Relaxed structures from a DFT study of Si2H6 adsorbed on amorphous Al2O3 with 7.2 F per nm²

They can include metastable forms and reference structures, such as a clean host or a free molecule. Learned potentials proposed many of the starting structures, and made any amorphous part.

A slab (Al36F8H12O53Si2), relaxed in r2SCAN+rVV10 with the first 52 atoms held:
111
Lattice="10.3634 0 0 -0.0736 10.699 0 0 0 32" pbc="T T F"
H 0.559 4.656 5
H 9.607 0.713 5.199
H 5.632 10.403 5.731
O 0.467 5.129 5.829
O 9.748 10.666 5.761
H 9.216 6.821 6.071
O 5.081 10.394 6.52
H 5.85 3.325 6.611
H 1.074 0.032 6.696
O 8.667 6.339 6.703
O 9.895 2.857 6.856
O 7.309 9.059 6.923
O 7.394 1.112 7.008
O 5.21 2.731 7.013
O 2.407 3.369 7.13
Al 9.449 4.684 7.081
Al 1.776 5.05 7.104
O 2.843 6.349 7.106
Al 8.641 10.293 7.097
O 1.708 0.529 7.281
Al 1.059 2.227 7.485
Al 5.694 1.061 7.626
O 7.882 4.029 7.639
O 9.609 8.793 7.656
Al 8.473 2.212 7.85
Al 5.698 9.097 7.78
Al 8.071 7.673 7.858
O 3.776 9.044 8.201
Al 3.864 3.176 8.336
O 0.419 4.942 8.326
O 9.387 0.712 8.424
Al 3.141 7.388 8.432
O 4.031 1.361 8.509
O 6.329 7.542 8.528
Al 2.936 10.63 8.5
O 5.972 10.427 8.972
Al 6.879 4.149 9.114
O 0.801 2.328 9.245
O 5.134 4.168 9.174
Al 10.305 8.272 9.16
O 1.593 7.613 9.329
O 9.011 7.104 9.36
O 7.605 2.534 9.503
O 2.728 4.054 9.619
Al 0.226 0.58 9.739
O 4.096 6.629 9.674
Al 0.954 4.024 9.782
O 1.936 10.629 9.955
O 7.274 5.504 10.122
Al 5.875 6.843 10.183
O 9.971 9.604 10.252
Al 4.009 4.947 10.604
Al 8.879 5.945 10.705
Al 5.891 10.091 10.682
O 10.068 4.609 10.888
Al 8.132 1.84 11.042
Al 1.984 7.236 11.042
O 9.811 1.268 11.226
O 6.341 8.376 11.211
O 7.013 0.561 11.467
O 2.481 5.625 11.53
O 5.214 5.711 11.645
O 0.301 7.429 11.655
Al 2.6 10.425 11.686
O 4.458 10.549 11.658
Al 10.072 9.136 11.903
O 2.765 8.524 11.98
O 8.051 3.244 12.105
O 2.301 1.424 12.328
O 5.22 2.494 12.298
O 8.61 5.897 12.529
O 0.898 10.178 12.587
Al 9.56 4.271 12.707
Al 0.451 1.2 12.75
Al 5.746 0.69 12.937
F 0.436 3.006 12.918
O 8.837 8.505 12.943
Al 3.617 2.328 13.048
Al 7.052 8.49 12.963
Al 6.638 3.162 13.191
Al 2.261 5.221 13.271
Al 5.128 5.949 13.38
Al 9.97 6.962 13.361
O 0.55 5.43 13.475
O 3.223 3.877 13.588
Al 2.758 8.14 13.723
O 6.594 9.997 13.681
O 6.482 7.05 13.801
O 3.465 6.521 13.856
O 9.522 1.182 14.039
O 6.174 4.644 14.002
F 4.272 1.035 14.057
O 6.825 1.679 14.071
Al 7.679 5.647 14.243
F 1.056 7.875 14.156
O 8.714 4.086 14.39
F 3.419 9.316 14.644
Al 7.924 0.396 14.66
F 8.992 6.719 14.86
Al 9.411 2.628 15.146
F 8.284 9.877 15.709
F 0.505 2.964 15.851
F 8.285 1.781 16.13
H 5.116 2.686 16.109
H 7.169 5.862 16.12
H 3.937 4.799 16.417
Si 4.907 3.843 17.007
Si 6.907 5.011 17.34
H 8.123 4.183 17.509
H 4.415 3.39 18.331
H 6.827 6.023 18.419

A slab (Al36F8H12O53Si2), relaxed in r2SCAN+rVV10 with the first 52 atoms held:
111
Lattice="10.3634 0 0 -0.0736 10.699 0 0 0 32" pbc="T T F"
H 0.559 4.656 5
H 9.607 0.713 5.199
H 5.632 10.403 5.731
O 0.467 5.129 5.829
O 9.748 10.666 5.761
H 9.216 6.821 6.071
O 5.081 10.394 6.52
H 5.85 3.325 6.611
H 1.074 0.032 6.696
O 8.667 6.339 6.703
O 9.895 2.857 6.856
O 7.309 9.059 6.923
O 7.394 1.112 7.008
O 5.21 2.731 7.013
O 2.407 3.369 7.13
Al 9.449 4.684 7.081
Al 1.776 5.05 7.104
O 2.843 6.349 7.106
Al 8.641 10.293 7.097
O 1.708 0.529 7.281
Al 1.059 2.227 7.485
Al 5.694 1.061 7.626
O 7.882 4.029 7.639
O 9.609 8.793 7.656
Al 8.473 2.212 7.85
Al 5.698 9.097 7.78
Al 8.071 7.673 7.858
O 3.776 9.044 8.201
Al 3.864 3.176 8.336
O 0.419 4.942 8.326
O 9.387 0.712 8.424
Al 3.141 7.388 8.432
O 4.031 1.361 8.509
O 6.329 7.542 8.528
Al 2.936 10.63 8.5
O 5.972 10.427 8.972
Al 6.879 4.149 9.114
O 0.801 2.328 9.245
O 5.134 4.168 9.174
Al 10.305 8.272 9.16
O 1.593 7.613 9.329
O 9.011 7.104 9.36
O 7.605 2.534 9.503
O 2.728 4.054 9.619
Al 0.226 0.58 9.739
O 4.096 6.629 9.674
Al 0.954 4.024 9.782
O 1.936 10.629 9.955
O 7.274 5.504 10.122
Al 5.875 6.843 10.183
O 9.971 9.604 10.252
Al 4.009 4.947 10.604
Al 8.879 5.946 10.704
Al 5.891 10.091 10.682
O 10.067 4.609 10.887
Al 8.132 1.839 11.042
Al 1.983 7.234 11.043
O 9.81 1.267 11.227
O 6.343 8.377 11.211
O 7.012 0.562 11.468
O 2.479 5.622 11.53
O 5.212 5.713 11.647
O 0.3 7.428 11.656
Al 2.6 10.426 11.687
O 4.459 10.547 11.66
Al 10.073 9.135 11.903
O 2.762 8.525 11.98
O 8.049 3.243 12.103
O 2.301 1.425 12.333
O 5.215 2.493 12.302
O 8.61 5.899 12.528
O 0.898 10.179 12.588
Al 9.561 4.272 12.704
Al 0.451 1.2 12.751
Al 5.745 0.69 12.938
F 0.436 3.006 12.913
O 8.839 8.506 12.947
Al 7.053 8.489 12.961
Al 3.615 2.33 13.058
Al 6.637 3.161 13.19
Al 2.26 5.22 13.272
Al 5.127 5.951 13.384
Al 9.967 6.962 13.364
O 0.549 5.432 13.475
O 3.223 3.878 13.601
Al 2.753 8.141 13.723
O 6.598 9.997 13.681
O 6.487 7.049 13.799
O 3.46 6.523 13.852
O 9.521 1.181 14.042
O 6.174 4.643 13.998
F 4.273 1.032 14.062
O 6.824 1.679 14.073
Al 7.679 5.641 14.239
F 1.052 7.876 14.159
O 8.72 4.087 14.382
F 3.417 9.313 14.648
Al 7.922 0.4 14.658
F 8.981 6.716 14.864
Al 9.421 2.636 15.141
F 8.264 9.905 15.739
F 0.526 2.967 15.822
F 8.29 1.824 16.139
H 5.238 2.544 16.231
H 7.345 5.553 16.209
H 5.056 6.231 16.232
Si 6.075 5.502 17.027
Si 5.449 3.296 17.487
H 4.177 3.398 18.244
H 6.41 6.297 18.231
H 6.483 2.654 18.33

A slab (Al36F8H12O53Si2), relaxed in r2SCAN+rVV10 with the first 52 atoms held:
111
Lattice="10.3634 0 0 -0.0736 10.699 0 0 0 32" pbc="T T F"
H 0.559 4.656 5
H 9.607 0.713 5.199
H 5.632 10.403 5.731
O 0.467 5.129 5.829
O 9.748 10.666 5.761
H 9.216 6.821 6.071
O 5.081 10.394 6.52
H 5.85 3.325 6.611
H 1.074 0.032 6.696
O 8.667 6.339 6.703
O 9.895 2.857 6.856
O 7.309 9.059 6.923
O 7.394 1.112 7.008
O 5.21 2.731 7.013
O 2.407 3.369 7.13
Al 9.449 4.684 7.081
Al 1.776 5.05 7.104
O 2.843 6.349 7.106
Al 8.641 10.293 7.097
O 1.708 0.529 7.281
Al 1.059 2.227 7.485
Al 5.694 1.061 7.626
O 7.882 4.029 7.639
O 9.609 8.793 7.656
Al 8.473 2.212 7.85
Al 5.698 9.097 7.78
Al 8.071 7.673 7.858
O 3.776 9.044 8.201
Al 3.864 3.176 8.336
O 0.419 4.942 8.326
O 9.387 0.712 8.424
Al 3.141 7.388 8.432
O 4.031 1.361 8.509
O 6.329 7.542 8.528
Al 2.936 10.63 8.5
O 5.972 10.427 8.972
Al 6.879 4.149 9.114
O 0.801 2.328 9.245
O 5.134 4.168 9.174
Al 10.305 8.272 9.16
O 1.593 7.613 9.329
O 9.011 7.104 9.36
O 7.605 2.534 9.503
O 2.728 4.054 9.619
Al 0.226 0.58 9.739
O 4.096 6.629 9.674
Al 0.954 4.024 9.782
O 1.936 10.629 9.955
O 7.274 5.504 10.122
Al 5.875 6.843 10.183
O 9.971 9.604 10.252
Al 4.009 4.947 10.604
Al 8.878 5.945 10.704
Al 5.893 10.091 10.683
O 10.068 4.609 10.887
Al 8.132 1.839 11.043
Al 1.986 7.237 11.042
O 9.811 1.267 11.226
O 6.343 8.376 11.211
O 7.016 0.558 11.47
O 2.481 5.627 11.529
O 5.214 5.713 11.644
O 0.302 7.43 11.654
Al 2.602 10.425 11.687
O 4.46 10.547 11.66
Al 10.072 9.137 11.903
O 2.766 8.525 11.981
O 8.051 3.242 12.105
O 2.304 1.423 12.331
O 5.223 2.489 12.301
O 8.612 5.898 12.53
O 0.899 10.178 12.588
Al 9.561 4.269 12.705
Al 0.453 1.2 12.75
Al 5.748 0.69 12.941
F 0.44 3.006 12.913
O 8.839 8.504 12.945
Al 7.052 8.488 12.962
Al 3.621 2.327 13.052
Al 6.64 3.16 13.195
Al 2.263 5.221 13.269
Al 5.129 5.945 13.381
Al 9.972 6.96 13.355
O 0.552 5.431 13.474
O 3.229 3.88 13.58
Al 2.759 8.139 13.724
O 6.6 9.996 13.685
O 6.484 7.05 13.803
O 3.466 6.521 13.857
O 9.524 1.181 14.039
O 6.176 4.643 13.998
F 4.276 1.033 14.06
O 6.827 1.679 14.077
Al 7.677 5.64 14.243
F 1.056 7.874 14.158
O 8.72 4.085 14.384
F 3.416 9.313 14.649
Al 7.927 0.398 14.662
F 8.995 6.718 14.861
Al 9.41 2.63 15.147
F 8.287 9.87 15.709
F 0.508 2.963 15.845
F 8.296 1.773 16.134
H 7.081 5.748 16.104
H 8.841 4.675 17.302
H 9.629 8.184 17.447
Si 7.734 5.647 17.467
H 7.315 8.716 18.096
Si 8.434 7.755 18.201
H 6.656 5.042 18.283
H 8.788 7.556 19.631
